Relaxed surfaces of EuGa2Al2 (I4/mmm)

Miller indices refer to the conventional cell with roughly a = 4.3 Å, c = 11.0 Å. A slab's termination, or an adsorbate's site, needn't be the most stable one. Unless it was free, the lattice is the bulk crystal's, which may come from another functional.

A (001) slab (8 Al, 4 Eu and 8 Ga atoms, net moment 27.3 μB), relaxed in r2SCAN:
20
Lattice="4.2758 0 0 0 8.5516 0 0 0 26.3756" pbc="T T F"
Eu 0 0 7.949
Ga 2.138 2.134 8.791
Ga 2.138 6.418 8.791
Al 0 2.169 10.41
Al 2.138 4.276 10.374
Al 0 6.383 10.41
Al 2.138 0 10.491
Ga 0 4.276 11.949
Ga 0 0 11.956
Eu 2.138 2.153 13.188
Eu 2.138 6.398 13.188
Ga 0 0 14.42
Ga 0 4.276 14.426
Al 2.138 0 15.885
Al 0 2.169 15.966
Al 2.138 4.276 16.002
Al 0 6.383 15.966
Ga 2.138 2.134 17.584
Ga 2.138 6.418 17.584
Eu 0 0 18.427

A (112) slab (8 Al, 4 Eu and 8 Ga atoms, net moment 28.2 μB), relaxed in r2SCAN:
20
Lattice="6.0469 0 0 0 6.2393 0 0 0 24.5994" pbc="T T F"
Ga 0 3.413 7.784
Al 1.649 1.527 8.308
Al 4.397 1.527 8.308
Eu 3.023 4.61 8.302
Ga 0 5.776 8.661
Ga 3.023 2.17 10.462
Al 1.449 0.145 10.92
Al 4.598 0.145 10.92
Eu 0 3.29 10.991
Ga 3.023 4.423 11.545
Ga 0 0.73 13.054
Eu 3.023 1.863 13.609
Al 1.575 5.008 13.68
Al 4.472 5.008 13.68
Ga 0 2.983 14.138
Ga 3.023 5.616 15.938
Eu 0 0.543 16.297
Al 1.374 3.626 16.292
Al 4.673 3.626 16.292
Ga 3.023 1.74 16.816

A (103) slab (8 Al, 4 Eu and 8 Ga atoms, net moment 27.7 μB), relaxed in r2SCAN:
20
Lattice="4.2758 0 0 -2.1379 8.4216 0 0 0 25.1586" pbc="T T F"
Ga 0 7.442 7.707
Al 2.138 1.57 7.925
Eu 2.138 5.117 8.381
Ga 0 2.724 8.698
Al 0 0.072 9.089
Al 0 6.974 10.383
Ga 0 4.348 10.667
Eu 2.138 1.877 11.228
Ga 2.138 7.874 11.648
Al 2.138 5.281 11.905
Al 0 3.702 13.253
Ga 0 1.109 13.51
Eu 0 7.106 13.931
Ga 2.138 4.635 14.491
Al 2.138 2.009 14.776
Al 0 0.49 16.07
Ga 2.138 6.259 16.461
Eu 0 3.866 16.778
Al 0 7.413 17.234
Ga 2.138 1.541 17.452

A (100) slab (10 Al, 5 Eu and 10 Ga atoms, net moment 35.8 μB), relaxed in r2SCAN:
25
Lattice="4.2758 0 0 0 10.9156 0 0 0 24.0116" pbc="T T F"
Ga 0 4.198 7.64
Ga 0 6.717 7.64
Eu 0 0 7.741
Al 2.138 2.779 7.71
Al 2.138 8.136 7.71
Ga 2.138 1.25 9.83
Al 0 2.783 9.842
Al 0 8.133 9.842
Ga 2.138 9.666 9.83
Eu 2.138 5.458 9.854
Eu 0 0 12.006
Al 2.138 2.721 12.006
Ga 0 4.214 12.006
Ga 0 6.702 12.006
Al 2.138 8.195 12.006
Ga 2.138 1.25 14.181
Al 0 2.783 14.169
Eu 2.138 5.458 14.157
Al 0 8.133 14.169
Ga 2.138 9.666 14.181
Eu 0 0 16.271
Al 2.138 2.779 16.302
Al 2.138 8.136 16.302
Ga 0 4.198 16.372
Ga 0 6.717 16.372

A (101) slab (12 Al, 6 Eu and 12 Ga atoms, net moment 42.8 μB), relaxed in r2SCAN:
30
Lattice="4.2758 0 0 0 11.7232 0 0 0 27.4037" pbc="T T F"
Eu 0 0.055 7.958
Al 2.138 2.462 8.756
Al 0 8.415 8.895
Ga 0 3.744 9.129
Ga 2.138 9.724 9.173
Ga 0 6.118 9.885
Ga 2.138 0.28 10.222
Al 2.138 7.556 10.695
Al 0 1.73 10.774
Eu 2.138 4.314 11.657
Eu 0 10.14 11.793
Al 0 6.822 12.547
Al 2.138 0.972 12.736
Ga 0 2.394 13.256
Ga 2.138 8.157 13.285
Ga 0 4.749 14.119
Ga 2.138 10.512 14.147
Al 0 0.211 14.668
Al 2.138 6.084 14.857
Eu 2.138 2.766 15.611
Eu 0 8.592 15.747
Al 2.138 11.176 16.629
Al 0 5.35 16.709
Ga 0 0.903 17.182
Ga 2.138 6.788 17.519
Ga 0 3.183 18.231
Ga 2.138 9.162 18.275
Al 2.138 4.491 18.509
Al 0 10.445 18.647
Eu 2.138 1.128 19.446

A (116) slab (14 Al, 7 Eu and 14 Ga atoms, net moment 48.4 μB), relaxed in r2SCAN:
35
Lattice="6.0469 0 0 0 10.5857 0 0 0 25.7996" pbc="T T F"
Ga 0 3.491 7.677
Eu 0 0.298 8.24
Al 1.487 5.497 8.327
Al 4.56 5.497 8.327
Ga 0 7.609 8.451
Ga 3.023 0.784 9.106
Al 1.533 2.918 9.739
Al 4.513 2.918 9.739
Eu 3.023 8.165 9.684
Ga 3.023 4.978 10.343
Ga 0 8.812 10.725
Al 1.536 0.335 11.286
Al 4.511 0.335 11.286
Eu 0 5.587 11.371
Ga 0 2.38 11.834
Ga 3.023 6.312 12.411
Eu 3.023 3.037 12.9
Al 1.457 8.33 12.9
Al 4.59 8.33 12.9
Ga 3.023 10.348 13.388
Ga 0 3.695 13.965
Eu 0 0.487 14.428
Al 1.536 5.74 14.513
Al 4.511 5.74 14.513
Ga 0 7.848 15.075
Ga 3.023 1.096 15.456
Al 1.533 3.156 16.061
Al 4.513 3.156 16.061
Eu 3.023 8.495 16.116
Ga 3.023 5.291 16.694
Ga 0 9.051 17.349
Al 1.487 0.577 17.473
Al 4.56 0.577 17.473
Eu 0 5.777 17.56
Ga 0 2.584 18.123

A (102) slab (14 Al, 7 Eu and 14 Ga atoms, net moment 49.3 μB), relaxed in r2SCAN with the first 12 atoms held:
35
Lattice="4.2758 0 0 0 13.8665 0 0 0 27.2405" pbc="T T F"
Ga 2.138 10.89 11.863
Ga 0 0.681 12.012
Al 0 5.126 12.779
Eu 0 8.593 12.779
Al 0 12.059 12.779
Ga 0 2.638 13.546
Ga 2.138 6.295 13.695
Eu 2.138 0.341 14.462
Al 2.138 3.808 14.462
Al 2.138 10.741 14.462
Ga 2.138 8.253 15.229
Ga 0 11.91 15.378
Al 2.138 1.952 7.934
Ga 2.138 13.283 8.309
Ga 0 3.207 8.492
Al 0 0.726 9.419
Eu 0 11.166 9.4
Al 0 7.693 9.598
Ga 0 5.198 10.009
Ga 2.138 8.913 10.211
Al 2.138 13.377 11.007
Eu 2.138 2.935 11.077
Al 2.138 6.379 11.076
Al 0 2.485 16.14
Eu 0 5.998 16.104
Al 0 9.404 16.242
Ga 0 0.019 17.063
Ga 2.138 3.731 17.086
Al 2.138 1.203 17.822
Al 2.138 8.16 17.845
Eu 2.138 11.583 17.822
Ga 2.138 5.639 18.776
Ga 0 9.476 18.96
Eu 0 3.361 19.318
Al 0 6.929 19.273
